Relaxed structures: Fm-3m YSb(100) on Fm-3m CaO(100)

5 cells of YSb(100) on 9 of CaO(100), with [031] along [011]; the film is strained by +3.9% and +3.9% in the plane and −1.0% along its normal. The learned potential PET-MAD placed the film on the substrate, for up to three pairs of terminations. DFT then relaxed up to 6 Å on each side of the interface, with the rest of the substrate held and the rest of the film rigid, and the same atoms of each slab alone.

The interface (72 Ca, 72 O, 20 Sb and 20 Y atoms), relaxed in r2SCAN+rVV10:
184
Lattice="10.1675 0 0 0 10.1675 0 0 0 43.2" pbc="T T F"
Ca 1.696 1.692 6.97
Ca 5.085 1.692 6.97
Ca 8.474 1.692 6.97
O -0.001 3.386 7.001
O 3.389 3.386 7.001
O 6.778 3.386 7.001
Ca 1.696 5.081 6.97
Ca 5.085 5.081 6.97
Ca 8.474 5.081 6.97
O -0.001 6.775 7.001
O 3.389 6.775 7.001
O 6.778 6.775 7.001
Ca 1.696 8.47 6.97
Ca 5.085 8.47 6.97
Ca 8.474 8.47 6.97
O -0.001 10.165 7.001
O 3.389 10.165 7.001
O 6.778 10.165 7.001
O 1.694 1.694 9.346
O 5.083 1.694 9.346
O 8.472 1.694 9.346
Ca 0.001 3.388 9.336
Ca 3.39 3.388 9.336
Ca 6.779 3.388 9.336
O 1.694 5.084 9.346
O 5.083 5.084 9.346
O 8.472 5.084 9.346
Ca 0.001 6.777 9.336
Ca 3.39 6.777 9.336
Ca 6.779 6.777 9.336
O 1.694 8.473 9.346
O 5.083 8.473 9.346
O 8.472 8.473 9.346
Ca 0.001 10.166 9.336
Ca 3.39 10.166 9.336
Ca 6.779 10.166 9.336
O 0 0 11.728
O 3.389 0 11.728
O 6.778 0 11.728
Ca 1.695 1.695 11.728
Ca 5.084 1.695 11.728
Ca 8.473 1.695 11.728
O 0 3.389 11.728
O 3.389 3.389 11.728
O 6.778 3.389 11.728
Ca 1.695 5.084 11.728
Ca 5.084 5.084 11.728
Ca 8.473 5.084 11.728
O 0 6.778 11.728
O 3.389 6.778 11.728
O 6.778 6.778 11.728
Ca 1.695 8.473 11.728
Ca 5.084 8.473 11.728
Ca 8.473 8.473 11.728
Ca 0 0 14.124
Ca 3.389 0 14.124
Ca 6.778 0 14.124
O 1.695 1.695 14.124
O 5.084 1.695 14.124
O 8.473 1.695 14.124
Ca 0 3.389 14.124
Ca 3.389 3.389 14.124
Ca 6.778 3.389 14.124
O 1.695 5.084 14.124
O 5.084 5.084 14.124
O 8.473 5.084 14.124
Ca 0 6.778 14.124
Ca 3.389 6.778 14.124
Ca 6.778 6.778 14.124
O 1.695 8.473 14.124
O 5.084 8.473 14.124
O 8.473 8.473 14.124
O 0 0 16.521
O 3.389 0 16.521
O 6.778 0 16.521
Ca 1.695 1.695 16.521
Ca 5.084 1.695 16.521
Ca 8.473 1.695 16.521
O 0 3.389 16.521
O 3.389 3.389 16.521
O 6.778 3.389 16.521
Ca 1.695 5.084 16.521
Ca 5.084 5.084 16.521
Ca 8.473 5.084 16.521
O 0 6.778 16.521
O 3.389 6.778 16.521
O 6.778 6.778 16.521
Ca 1.695 8.473 16.521
Ca 5.084 8.473 16.521
Ca 8.473 8.473 16.521
Ca 0 0 18.917
Ca 3.389 0 18.917
Ca 6.778 0 18.917
O 1.695 1.695 18.917
O 5.084 1.695 18.917
O 8.473 1.695 18.917
Ca 0 3.389 18.917
Ca 3.389 3.389 18.917
Ca 6.778 3.389 18.917
O 1.695 5.084 18.917
O 5.084 5.084 18.917
O 8.473 5.084 18.917
Ca 0 6.778 18.917
Ca 3.389 6.778 18.917
Ca 6.778 6.778 18.917
O 1.695 8.473 18.917
O 5.084 8.473 18.917
O 8.473 8.473 18.917
Ca 1.71 1.705 21.248
Ca 5.072 8.463 21.248
O 0.047 0.043 21.327
Ca 5.081 1.689 21.295
Ca 8.498 1.683 21.314
O 0.038 3.349 21.334
O 3.357 3.377 21.334
O 6.802 3.38 21.284
Ca 1.683 5.078 21.321
Ca 5.096 5.09 21.319
Ca 8.474 5.085 21.299
O 3.423 6.791 21.333
O 6.744 6.821 21.334
O 10.146 6.789 21.285
Ca 1.7 8.478 21.295
Ca 8.451 8.486 21.315
O 6.734 10.126 21.327
O 3.391 0 21.353
O 5.079 1.68 23.511
O 1.706 8.491 23.511
O 8.504 1.63 23.594
Ca 6.821 3.336 23.634
O 1.606 5.116 23.598
O 5.173 5.056 23.593
O 8.474 5.084 23.567
Ca 10.127 6.836 23.638
O 8.448 8.543 23.596
Ca 6.795 0.071 23.76
Ca 3.518 3.46 23.768
Ca 10.123 3.464 23.809
Ca 3.268 6.704 23.77
Ca 6.825 6.707 23.808
Ca 10.158 10.101 23.757
Ca 3.392 10.164 23.829
O 1.905 1.795 24.447
O 4.886 8.367 24.447
Y 2.104 1.921 26.608
Y 4.695 8.238 26.609
Sb 5.518 1.115 26.823
Sb 1.289 9.041 26.82
Sb 3.405 5.077 26.862
Sb 9.368 3.081 26.958
Sb 7.606 7.073 26.955
Y 6.38 4.14 27.229
Y 0.43 6.014 27.226
Y 8.486 10.159 27.194
Y 5.372 0.977 29.985
Sb 2.383 2.021 29.968
Y 9.549 3.025 30.042
Y 3.404 5.077 29.992
Y 7.428 7.129 30.041
Sb 4.425 8.133 29.968
Y 1.437 9.177 29.985
Sb 6.445 4.053 30.133
Sb 0.364 6.1 30.132
Sb 8.488 10.16 30.114
Sb 5.437 1.011 33.078
Y 2.39 2.028 33.145
Sb 9.504 3.045 33.078
Y 6.457 4.062 33.145
Sb 3.404 5.078 33.078
Y 0.357 6.095 33.145
Sb 7.471 7.112 33.078
Y 4.424 8.129 33.145
Sb 1.37 9.145 33.078
Y 8.491 10.162 33.145
Y 5.434 1.01 36.041
Y 9.501 3.044 36.041
Y 3.4 5.077 36.041
Y 7.467 7.111 36.041
Y 1.367 9.144 36.041
Sb 2.387 2.026 36.26
Sb 6.454 4.06 36.26
Sb 0.353 6.093 36.26
Sb 4.42 8.127 36.26
Sb 8.487 10.161 36.26

The strained slab of Fm-3m YSb(100) alone (20 Sb and 20 Y atoms), relaxed in r2SCAN+rVV10:
40
Lattice="10.1675 0 0 0 10.1675 0 0 0 22.4" pbc="T T F"
Sb 5.442 1.011 6.511
Sb 9.509 3.044 6.511
Sb 3.409 5.078 6.511
Sb 7.476 7.111 6.511
Sb 1.375 9.144 6.511
Y 2.391 2.027 6.731
Y 6.457 4.061 6.731
Y 0.358 6.094 6.731
Y 4.425 8.128 6.731
Y 8.492 10.161 6.731
Y 5.441 1.009 9.627
Y 9.508 3.042 9.627
Y 3.407 5.076 9.627
Y 7.475 7.109 9.627
Y 1.374 9.143 9.627
Sb 2.39 2.026 9.708
Sb 6.458 4.059 9.708
Sb 0.357 6.093 9.708
Sb 4.424 8.126 9.708
Sb 8.491 10.16 9.708
Sb 5.438 1.006 12.703
Sb 9.505 3.04 12.703
Sb 3.404 5.074 12.703
Sb 7.471 7.107 12.703
Sb 1.371 9.14 12.703
Y 2.391 2.023 12.769
Y 6.458 4.057 12.769
Y 0.357 6.09 12.769
Y 4.424 8.124 12.769
Y 8.491 10.157 12.769
Y 5.434 1.005 15.665
Y 9.501 3.039 15.665
Y 3.401 5.072 15.665
Y 7.468 7.106 15.665
Y 1.367 9.139 15.665
Sb 2.387 2.022 15.884
Sb 6.454 4.055 15.884
Sb 0.354 6.089 15.884
Sb 4.421 8.122 15.884
Sb 8.488 10.156 15.884
